Relaxed structures: P4/nmm LaOBr(001) on Fd-3m Ge(100)

5 cells of LaOBr(001) on 5 of Ge(100), with [1-20] along [01-3]; the film is strained by −3.4% and −3.4% in the plane and +5.8% along its normal. The learned potential PET-MAD placed the film on the substrate, for up to three pairs of terminations. DFT then relaxed up to 6 Å on each side of the interface, with the rest of the substrate held and the rest of the film rigid, and the same atoms of each slab alone.

The interface (30 Br, 80 Ge, 10 H, 30 La and 30 O atoms), relaxed in r2SCAN+rVV10:
180
Lattice="4.0008 8.0016 0 -8.0016 4.0008 0 0 0 60.48" pbc="T T F"
H -2.807 2.016 7.269
H -1.188 2.007 7.274
H -6.807 6.016 7.269
H -5.189 6.008 7.274
H -2.807 6.016 7.269
H -1.188 6.008 7.274
H 1.194 6.016 7.269
H 2.812 6.008 7.274
H -2.807 10.017 7.269
H -1.188 10.009 7.274
Ge -3.996 2.009 8.213
Ge 0.005 2.009 8.213
Ge -3.996 6.01 8.213
Ge 0.005 6.01 8.213
Ge -3.996 10.011 8.213
Ge 0.003 0.008 9.591
Ge -3.997 4.009 9.591
Ge 0.003 4.009 9.591
Ge -3.997 8.01 9.591
Ge 0.003 8.01 9.591
Ge -5.998 4.005 11
Ge -1.997 4.005 11
Ge 2.004 4.005 11
Ge -1.997 8.006 11
Ge 2.004 8.006 11
Ge -1.999 2.005 12.421
Ge -6 6.005 12.421
Ge -1.999 6.005 12.421
Ge 2.001 6.005 12.421
Ge -2 10.006 12.421
Ge -4.001 2 13.837
Ge 0 2 13.837
Ge -4.001 6.001 13.837
Ge 0 6.001 13.837
Ge -4.001 10.002 13.837
Ge 0 0 15.252
Ge -4.001 4.001 15.252
Ge 0 4.001 15.252
Ge -4.001 8.002 15.252
Ge 0 8.002 15.252
Ge -6.001 4.001 16.666
Ge -2 4.001 16.666
Ge 2 4.001 16.666
Ge -2 8.002 16.666
Ge 2 8.002 16.666
Ge -2 2 18.081
Ge -6.001 6.001 18.081
Ge -2 6.001 18.081
Ge 2 6.001 18.081
Ge -2 10.002 18.081
Ge -4.001 2 19.495
Ge 0 2 19.495
Ge -4.001 6.001 19.495
Ge 0 6.001 19.495
Ge -4.001 10.002 19.495
Ge 0 0 20.91
Ge -4.001 4.001 20.91
Ge 0 4.001 20.91
Ge -4.001 8.002 20.91
Ge 0 8.002 20.91
Ge -6.001 4.001 22.324
Ge -2 4.001 22.324
Ge 2 4.001 22.324
Ge -2 8.002 22.324
Ge 2 8.002 22.324
Ge -2 2 23.739
Ge -6.001 6.001 23.739
Ge -2 6.001 23.739
Ge 2 6.001 23.739
Ge -2 10.002 23.739
Ge -0.002 2.045 25.13
Ge -4.001 9.931 25.117
Ge -3.998 2.02 25.189
Ge -4.005 5.916 25.162
Ge 0.002 6.064 25.164
Ge -3.991 11.98 26.426
Ge -3.987 7.913 26.54
Ge -0.041 4.065 26.567
Ge -3.949 3.971 26.694
Ge -0.053 8.036 26.652
Ge 2.059 8.151 27.931
Ge -6.06 3.823 27.968
Ge 2.002 4.003 27.988
Ge -2.116 8.039 28.088
Ge -1.94 4.021 28.171
Ge -6.923 5.906 28.882
Ge 2.914 6.09 28.919
Ge -1.096 6.125 29.227
Ge -1.362 1.95 29.554
Ge -2.631 9.999 29.587
Br -6.338 5.018 31.73
Br 2.329 6.477 31.691
Br -3.224 7.213 31.724
Br 0.009 9.723 31.801
Br -0.765 4.179 31.906
La -1.204 1.342 33.324
La -2.787 10.112 33.297
La -3.59 4.519 33.41
La -0.413 6.931 33.386
La -5.996 7.72 33.413
O -3.999 11.72 34.548
O 0.401 2.513 34.632
O -2.394 2.917 34.642
O -5.211 3.316 34.607
O 0.812 5.333 34.647
O 1.21 8.125 34.605
O -1.611 8.528 34.613
O -4.386 8.93 34.598
O -2 5.73 34.662
O -4.801 6.118 34.653
La -0.793 4.119 35.897
La -6.415 4.904 35.87
La 2.419 6.536 35.861
La -3.199 7.333 35.896
La -0.001 9.719 35.869
Br -1.198 1.321 37.452
Br -3.599 4.521 37.452
Br -0.398 6.922 37.452
Br -5.999 7.722 37.452
Br -2.799 10.122 37.452
Br -0.798 4.122 39.648
Br -6.4 4.922 39.648
Br 2.402 6.522 39.648
Br -3.199 7.322 39.648
Br 0.002 9.723 39.648
La -1.199 1.321 41.211
La -3.6 4.522 41.211
La -0.399 6.922 41.211
La -6 7.723 41.211
La -2.8 10.123 41.211
O 0.4 2.522 42.463
O -2.399 2.921 42.465
O -5.201 3.322 42.463
O 0.801 5.322 42.465
O -2 5.722 42.463
O -4.8 6.122 42.465
O 1.2 8.123 42.463
O -1.599 8.522 42.465
O -4.401 8.923 42.463
O -4 11.723 42.465
La -0.798 4.123 43.717
La -6.4 4.923 43.717
La 2.402 6.524 43.717
La -3.199 7.324 43.717
La 0.002 9.724 43.717
Br -1.198 1.321 45.279
Br -3.599 4.521 45.279
Br -0.398 6.922 45.279
Br -5.999 7.722 45.279
Br -2.799 10.122 45.279
Br -0.798 4.122 47.476
Br -6.4 4.922 47.476
Br 2.402 6.522 47.476
Br -3.199 7.322 47.476
Br 0.002 9.723 47.476
La -1.201 1.323 49.038
La -3.602 4.524 49.038
La -0.401 6.924 49.038
La -6.002 7.724 49.038
La -2.802 10.125 49.038
O 0.404 2.522 50.296
O -2.395 2.921 50.299
O -5.197 3.323 50.296
O 0.806 5.321 50.299
O -1.996 5.723 50.296
O -4.796 6.121 50.299
O 1.204 8.124 50.296
O -1.595 8.522 50.299
O -4.397 8.924 50.296
O -3.995 11.722 50.299
La -0.798 4.12 51.553
La -6.399 4.92 51.553
La 2.403 6.52 51.553
La -3.198 7.32 51.553
La 0.002 9.721 51.553
Br -1.198 1.319 53.196
Br -3.599 4.52 53.196
Br -0.398 6.92 53.196
Br -5.999 7.721 53.196
Br -2.798 10.121 53.196

The strained slab of P4/nmm LaOBr(001) alone (30 Br, 30 La and 30 O atoms), relaxed in r2SCAN+rVV10:
90
Lattice="4.0008 8.0016 0 -8.0016 4.0008 0 0 0 34.56" pbc="T T F"
Br -0.816 4.068 6.543
Br -6.417 4.869 6.543
Br 2.385 6.469 6.543
Br -3.216 7.269 6.543
Br -0.016 9.669 6.543
La -1.216 1.269 8.185
La -3.617 4.47 8.185
La -0.417 6.87 8.185
La -6.018 7.67 8.185
La -2.817 10.071 8.185
O 0.385 2.468 9.44
O -2.416 2.868 9.441
O -5.216 3.268 9.44
O 0.784 5.268 9.44
O -2.016 5.669 9.44
O -4.817 6.068 9.44
O 1.185 8.069 9.44
O -1.616 8.469 9.44
O -4.416 8.869 9.44
O -4.016 11.67 9.44
La -0.816 4.068 10.695
La -6.417 4.868 10.695
La 2.384 6.469 10.694
La -3.216 7.27 10.695
La -0.016 9.669 10.695
Br -1.216 1.267 12.27
Br -3.617 4.467 12.27
Br -0.416 6.868 12.27
Br -6.017 7.668 12.27
Br -2.817 10.069 12.27
Br -0.817 4.068 14.466
Br -6.418 4.868 14.466
Br 2.384 6.468 14.466
Br -3.217 7.268 14.466
Br -0.016 9.669 14.466
La -1.218 1.268 16.029
La -3.618 4.468 16.029
La -0.417 6.869 16.029
La -6.019 7.669 16.029
La -2.818 10.069 16.029
O 0.382 2.468 17.281
O -2.417 2.868 17.283
O -5.219 3.268 17.281
O 0.783 5.268 17.283
O -2.018 5.669 17.281
O -4.818 6.068 17.283
O 1.182 8.069 17.281
O -1.617 8.469 17.283
O -4.419 8.869 17.281
O -4.018 11.669 17.283
La -0.817 4.069 18.535
La -6.418 4.87 18.535
La 2.384 6.47 18.535
La -3.217 7.27 18.535
La -0.016 9.67 18.535
Br -1.216 1.267 20.098
Br -3.617 4.467 20.098
Br -0.416 6.868 20.098
Br -6.017 7.668 20.098
Br -2.817 10.069 20.098
Br -0.817 4.068 22.294
Br -6.418 4.868 22.294
Br 2.384 6.468 22.294
Br -3.217 7.268 22.294
Br -0.016 9.669 22.294
La -1.219 1.269 23.856
La -3.62 4.47 23.856
La -0.419 6.87 23.856
La -6.02 7.671 23.856
La -2.82 10.071 23.856
O 0.386 2.469 25.115
O -2.413 2.867 25.117
O -5.215 3.269 25.115
O 0.787 5.267 25.117
O -2.014 5.67 25.115
O -4.814 6.068 25.117
O 1.186 8.07 25.115
O -1.613 8.468 25.117
O -4.415 8.87 25.115
O -4.013 11.669 25.117
La -0.816 4.066 26.372
La -6.417 4.866 26.372
La 2.385 6.466 26.372
La -3.216 7.267 26.372
La -0.016 9.667 26.372
Br -1.216 1.266 28.015
Br -3.617 4.466 28.015
Br -0.416 6.867 28.015
Br -6.017 7.667 28.015
Br -2.817 10.067 28.015
